Relaxed structures from a DFT study of an N vacancy near the interface of Si4O5N2 on Si(001)

They can include metastable forms and reference structures, such as a clean host or a free molecule. Learned potentials proposed many of the starting structures, and made any amorphous part.

A periodic cell (H12N43O108Si308, charge -1), relaxed in HSE06:
471
Lattice="11.5491 11.5491 0 -11.5491 11.5491 0 -0.5436 -0.5228 28.8671" pbc="T T T"
O -0.643 18.835 0.147
O -0.647 7.262 0.169
O -11.168 11.349 0.342
O -8.263 11.311 0.341
O 0.373 11.345 0.333
O 3.289 11.314 0.354
Si -1.267 11.405 0.544
Si 10.29 11.393 0.545
Si -2.256 3.825 0.568
O 5.135 6.029 0.617
Si -6.619 11.244 0.61
Si 4.932 11.248 0.635
Si 2.171 15.108 0.641
Si -2.254 15.366 0.561
O 5.135 17.578 0.604
Si 2.195 3.568 0.681
Si -6.984 7.541 0.659
Si 4.563 7.539 0.68
Si -6.377 14.835 0.829
Si 5.162 14.837 0.828
Si -2.091 7.44 0.995
Si -2.078 18.991 0.995
Si 2.268 19.134 1.036
Si 2.267 7.583 1.054
Si -9.712 11.349 1.145
Si 1.83 11.347 1.142
O -5.989 8.078 1.831
Si -1.991 13.332 1.837
Si 9.563 13.331 1.83
O 5.556 8.075 1.854
Si -1.998 9.561 1.986
Si 9.556 9.559 1.993
Si 5.457 16.787 2.043
Si 1.788 17.068 2.032
Si 1.799 5.524 2.061
Si -6.072 13.001 2.129
Si 5.476 13.01 2.137
Si -6.089 16.783 2.052
Si -2.176 5.509 2.224
Si 1.831 13.381 2.236
Si -2.166 17.054 2.215
Si -6.016 9.665 2.282
Si 5.533 9.664 2.3
Si -9.705 13.376 2.252
Si 1.812 9.423 2.405
Si 1.815 20.968 2.4
Si -3.976 13.265 3.269
Si 7.579 13.269 3.268
Si -0.191 1.857 3.425
Si -4.163 5.596 3.42
Si -0.155 5.556 3.438
Si -3.939 9.646 3.399
Si 7.615 9.646 3.405
Si -0.195 13.408 3.425
Si -4.154 17.146 3.416
Si -0.15 17.103 3.432
Si 3.653 5.562 3.532
Si -0.213 9.448 3.537
Si 3.643 17.107 3.514
Si -0.207 20.996 3.538
Si -7.844 13.268 3.643
Si 3.693 13.274 3.635
Si -7.854 9.562 3.745
Si 3.691 9.568 3.754
Si -4.052 7.602 4.71
Si 7.502 7.602 4.711
Si -4.052 15.195 4.739
Si 7.498 15.195 4.741
Si -0.192 7.492 4.828
Si -0.185 11.447 4.794
Si 11.369 11.447 4.795
Si -3.969 11.48 4.824
Si 7.585 11.484 4.825
Si -0.189 19.038 4.825
Si -0.17 3.701 4.87
Si 3.704 7.517 4.892
Si -7.843 15.231 4.929
Si 3.703 15.234 4.922
Si -0.169 15.252 4.868
Si 3.702 19.059 4.882
Si -7.9 11.442 5.061
Si 3.645 11.452 5.061
Si -2.142 7.53 6.143
Si -2.138 19.08 6.142
Si -2.132 3.699 6.169
Si 1.751 3.682 6.244
Si -5.905 7.55 6.194
Si 1.74 7.534 6.197
Si 5.65 7.559 6.196
Si -5.887 11.423 6.232
Si -2.073 11.444 6.196
Si 5.664 11.431 6.23
Si 9.482 11.446 6.197
Si -5.899 15.224 6.226
Si -2.134 15.249 6.165
Si 1.751 15.234 6.241
Si 5.649 15.22 6.222
Si 1.741 19.082 6.194
Si -9.874 11.433 6.262
Si 1.671 11.436 6.26
Si -2.121 5.628 7.546
Si -2.101 9.479 7.511
Si 1.717 9.478 7.541
Si 9.456 9.482 7.511
Si -2.123 17.178 7.542
Si 1.718 21.023 7.543
Si 1.732 1.781 7.619
Si -5.889 5.622 7.564
Si 1.754 5.628 7.585
Si -5.924 9.477 7.561
Si 5.633 9.489 7.562
Si -5.918 13.317 7.599
Si -2.091 13.343 7.572
Si 1.73 13.332 7.615
Si 5.639 13.319 7.604
Si 9.465 13.344 7.577
Si -5.891 17.18 7.561
Si 1.754 17.178 7.584
Si -0.185 5.635 8.93
Si 3.707 5.638 8.919
Si -7.892 9.495 8.879
Si -4.001 9.487 8.916
Si -0.187 9.492 8.902
Si 3.66 9.503 8.873
Si 7.559 9.503 8.917
Si -7.862 13.306 8.927
Si -4.007 13.313 8.944
Si 3.688 13.307 8.921
Si -0.188 17.185 8.925
Si 3.707 17.184 8.919
Si -0.183 21.039 8.908
Si -0.174 1.783 8.965
Si -3.998 5.625 8.959
Si -0.18 13.335 8.956
Si 7.554 13.314 8.953
Si -4.002 17.19 8.953
Si -3.993 3.68 10.294
Si -0.153 3.7 10.3
Si -7.878 7.594 10.261
Si -4.001 7.578 10.287
Si -0.166 7.595 10.27
Si 3.671 7.604 10.254
Si 7.557 7.597 10.284
Si -11.71 11.393 10.319
Si -7.882 11.384 10.29
Si -4.02 11.394 10.316
Si -0.167 11.396 10.308
Si 3.677 11.391 10.285
Si 7.557 11.401 10.334
Si -7.851 15.234 10.263
Si -4.013 15.24 10.272
Si 3.696 15.231 10.26
Si -0.165 15.252 10.291
Si -0.165 19.139 10.272
Si -2.071 3.639 11.643
Si 1.79 3.671 11.642
Si -2.069 7.603 11.636
Si 1.754 7.574 11.648
Si -5.95 7.659 11.611
Si 5.603 7.678 11.595
Si -5.933 15.248 11.622
Si -2.099 15.207 11.613
Si 1.78 15.216 11.632
Si 5.616 15.241 11.616
Si -2.065 19.173 11.644
Si -9.776 11.383 11.695
Si -5.974 11.394 11.662
Si -2.089 11.407 11.672
Si 1.774 11.393 11.678
Si 5.592 11.404 11.656
Si 9.488 11.409 11.711
Si 1.752 19.105 11.653
Si -5.991 5.69 12.844
Si 5.565 5.716 12.828
Si -2.05 17.173 12.843
Si -2.025 5.612 12.86
Si 1.767 5.608 12.96
Si -5.967 13.322 13.005
Si -2.1 13.323 13.046
Si 5.596 13.327 13.005
Si 1.759 17.136 12.968
Si -2.036 1.765 13.11
Si -9.743 9.454 13.075
Si -5.922 9.524 13.107
Si -2.095 9.509 13.058
Si 1.82 9.48 13.068
Si 5.645 9.538 13.096
Si 9.484 9.509 13.104
Si -9.778 13.315 13.064
Si 1.755 13.317 13.054
Si -4.007 5.762 14.029
Si -4.015 17.339 14.036
Si -0.174 5.433 14.286
Si 3.72 5.717 14.272
Si -0.21 16.987 14.265
Si 3.707 17.218 14.297
Si -0.145 9.449 14.369
Si -4.061 13.297 14.373
Si -0.183 13.272 14.431
Si 7.512 13.303 14.373
Si -7.85 13.383 14.424
Si 3.697 13.374 14.408
Si -0.114 20.982 14.442
Si -0.096 1.72 14.524
Si -7.835 9.445 14.506
Si 3.743 9.489 14.503
Si -3.98 9.636 14.505
Si 7.572 9.638 14.514
Si -4.173 3.872 15.316
Si -4.24 15.431 15.282
Si -0.109 7.406 15.499
Si -3.997 7.542 15.553
Si -0.108 18.907 15.554
Si -3.992 19.103 15.588
Si 3.598 3.857 15.688
Si 3.616 15.351 15.728
Si 3.777 7.514 15.844
Si -0.182 11.33 15.793
Si -7.784 11.443 15.769
Si 3.763 11.477 15.792
Si -0.306 15.154 15.849
Si -0.195 3.632 15.936
Si -7.801 7.459 15.862
Si -11.608 11.307 15.9
Si -3.926 11.557 16.043
Si 7.647 11.566 16.023
Si -2.04 7.101 16.747
Si -2.436 3.877 16.8
Si -2.553 15.387 16.792
Si -5.973 16.019 16.768
Si 5.625 15.996 16.785
Si -2.05 18.612 16.799
Si -5.737 6.792 16.912
Si 1.716 6.973 16.878
H 1.739 13.276 16.94
Si 1.71 18.352 16.919
Si 5.81 6.822 16.954
Si 1.764 11.776 16.972
Si 1.695 15.881 17.042
Si 1.792 4.529 17.084
Si -9.639 11.639 17.175
Si -5.977 11.42 17.28
Si 5.607 11.562 17.293
N -2.17 5.459 17.415
Si 9.694 11.528 17.431
H -9.72 13.115 17.399
N -2.284 16.96 17.445
Si -1.883 11.536 17.45
O -3.263 2.845 17.842
O -3.391 14.276 17.77
O -6.08 9.934 18.062
O 1.432 7.893 18.214
O 5.388 10.164 18.178
O 9.421 10.188 18.296
O -5.654 15.442 18.297
O 5.999 15.532 18.346
O 1.415 19.16 18.316
N -1.771 7.694 18.361
O -2.114 10.28 18.445
N -6.09 12.804 18.383
N 5.658 12.93 18.425
N -1.759 19.165 18.438
O -1.441 1.116 18.502
O -5.181 6.976 18.45
O 6.346 7.049 18.497
O -1.34 12.694 18.51
O 2.369 4.211 18.577
Si -4.829 14.075 18.565
Si 6.884 14.201 18.647
O 1.959 15.285 18.559
Si -1.759 6.08 18.938
Si -1.863 17.545 18.978
Si -7.064 9.44 19.311
Si -8.852 10.836 19.258
Si 1.835 11.556 19.304
Si -2.158 8.971 19.39
Si -2.078 20.547 19.378
O -0.305 5.673 19.491
O -7.851 7.978 19.456
O 3.443 8.747 19.546
Si 4.461 10.003 19.523
O -0.461 16.924 19.496
N 0.484 2.695 19.636
N 3.554 11.486 19.561
Si 1.832 8.497 19.651
Si -7.343 12.808 19.703
Si 2.07 19.543 19.746
Si -4.347 7.042 19.845
Si 4.53 12.896 19.774
Si -0.599 1.538 19.879
N 0.994 13.044 19.914
Si -4.365 18.698 19.888
Si 1.857 3.476 19.977
N -3.721 8.655 19.997
N 1.178 10.085 19.987
Si -0.739 12.872 20.027
Si 1.885 14.558 20.012
N -2.985 5.947 20.1
N 7.91 8.727 20.061
O -4.355 13.812 20.074
N -3.087 17.496 20.145
N -9.839 9.637 20.2
O 7.303 13.931 20.173
O 0.083 0.125 20.34
N -8.269 14.109 20.54
N 3.45 14.071 20.553
O -0.988 20.839 20.583
O -1.156 9.052 20.71
O -6.168 9.489 20.669
O 1.323 7.403 20.757
O 5.474 9.76 20.758
O -4.167 11.214 20.818
O 1.456 18.383 20.758
Si 0.509 5.959 20.868
H -5.355 6.78 20.874
H 6.163 6.976 20.924
O 7.593 11.316 20.934
O -0.966 11.547 20.908
O -1.541 13.994 20.892
Si 0.401 17.118 20.859
O 1.6 4.77 21.048
Si -4.599 9.675 21.027
O 1.225 15.697 21.023
Si 0.3 21.789 20.984
O -1.686 1.869 21.071
Si 7.066 9.794 21.093
Si -0.09 10.216 21.143
N -6.448 12.595 21.243
Si -4.753 12.687 21.189
N 5.304 12.679 21.332
Si 6.981 12.787 21.302
Si -2.479 5.643 21.708
Si -2.591 17.164 21.746
N -0.781 5.991 22.048
H -8.89 12.11 22.025
Si -7.882 13.186 21.999
N -0.852 17.368 22.046
O -2.748 4.11 22.106
H 2.817 12.079 22.064
Si 3.823 13.145 22.05
Si -2.476 14.156 22.237
O -3.015 15.677 22.211
Si -2.387 2.556 22.33
O -3.793 13.204 22.403
O -3.489 6.604 22.557
O -4.307 9.196 22.562
O 7.289 9.258 22.62
O -10.969 10.446 22.587
O 0.552 10.36 22.638
O 7.742 13.338 22.613
O -3.491 18.216 22.588
Si -4.362 7.747 23.285
Si 7.19 7.805 23.323
O -5.947 7.358 23.357
O 5.601 7.428 23.378
H 1.415 5.009 23.646
O -7.702 13.582 23.581
O 3.916 13.573 23.625
O -1.577 13.899 23.553
O -1.505 2.412 23.665
Si -0.61 6.184 23.742
H 1.249 16.291 23.714
Si -0.635 17.681 23.726
O -0.813 7.753 24.141
Si -10.553 10.888 24.104
Si 0.976 10.885 24.139
O -0.805 19.264 24.071
N 0.834 5.476 24.329
O -8.342 8.05 24.319
N 0.818 16.984 24.308
H -4.466 4.317 24.389
O 3.199 8.083 24.354
O -9.056 11.474 24.375
O 2.471 11.496 24.37
H -4.504 15.918 24.356
O -1.918 5.519 24.455
O -1.944 17.057 24.47
O 0.017 0.516 24.609
O -0.012 12.085 24.572
Si -6.864 7.481 24.68
Si 4.68 7.509 24.703
N -3.763 7.728 24.896
Si -7.997 12.601 24.878
Si 3.559 12.585 24.904
Si -1.132 13.187 24.926
N -3.761 19.287 24.93
Si -1.077 1.63 24.992
N 0.855 9.488 25.124
N 0.854 21.008 25.05
N -4.445 4.935 25.186
N -4.467 16.494 25.184
Si -3.179 6.084 25.304
Si -3.199 17.633 25.32
Si -0.663 20.287 25.325
O 4.586 6.028 25.392
Si -0.66 8.762 25.394
O -6.654 11.844 25.389
O 4.883 11.805 25.422
O 4.594 17.561 25.394
Si -9.383 8.48 25.505
O -1.792 9.9 25.508
O 9.761 9.884 25.468
Si 2.17 8.5 25.557
O 9.226 12.44 25.715
O -2.36 12.451 25.678
N -6.207 8.61 25.804
N 5.344 8.618 25.839
O -0.569 14.319 25.932
O -0.508 2.736 26.012
Si 1.334 5.551 25.972
Si -4.527 8.823 26.01
Si 7.025 8.824 26.047
N -4.313 10.547 26.028
N 7.248 10.544 26.046
Si 1.322 17.082 25.953
O -8.519 13.516 26.111
O 3.029 13.507 26.122
Si -5.818 5.137 26.18
O 1.806 7.075 26.245
Si -5.834 16.694 26.183
O 1.783 18.61 26.195
Si -2.69 10.999 26.3
Si 8.883 10.977 26.297
O 2.462 4.477 26.413
O 2.457 16.014 26.388
O -8.631 9.354 26.626
Si -5.661 11.469 26.632
O 2.929 9.38 26.667
Si 5.9 11.461 26.655
O -0.66 19.446 26.704
O -0.643 7.927 26.774
N -6.468 15.224 26.808
N 5.085 15.221 26.806
N -2.682 6.185 26.926
N -2.697 17.713 26.941
N -0.019 5.249 26.997
Si -8.162 14.837 27.012
Si 3.389 14.838 27.008
N -0.025 16.784 26.992
Si -7.137 9.094 27.153
Si 4.421 9.101 27.189
O -5.107 12.838 27.303
O 6.447 12.84 27.306
Si -0.425 15.14 27.314
Si -0.41 3.609 27.355
O -5.254 6.022 27.43
Si -1.096 6.512 27.43
O -5.266 17.574 27.437
Si -1.103 18.053 27.411
O -4.127 8.38 27.529
O 7.423 8.374 27.561
Si -3.927 6.806 27.932
N -6.5 10.537 27.856
N 5.069 10.538 27.891
O 9.19 10.933 27.891
O -2.384 10.986 27.896
Si -5.496 14.292 27.934
Si 6.051 14.291 27.939
Si -3.934 18.344 27.95
O -7.208 7.899 28.224
O 4.343 7.9 28.25
O 0.693 14.381 28.191
O 0.683 2.861 28.264
O -1.706 3.589 28.288
O -1.696 15.096 28.279
O -4.149 3.41 28.521
O -4.143 14.96 28.509
H 1.206 18.847 28.546
H 1.202 7.285 28.565
N -8.378 14.534 28.73
N 3.165 14.539 28.723
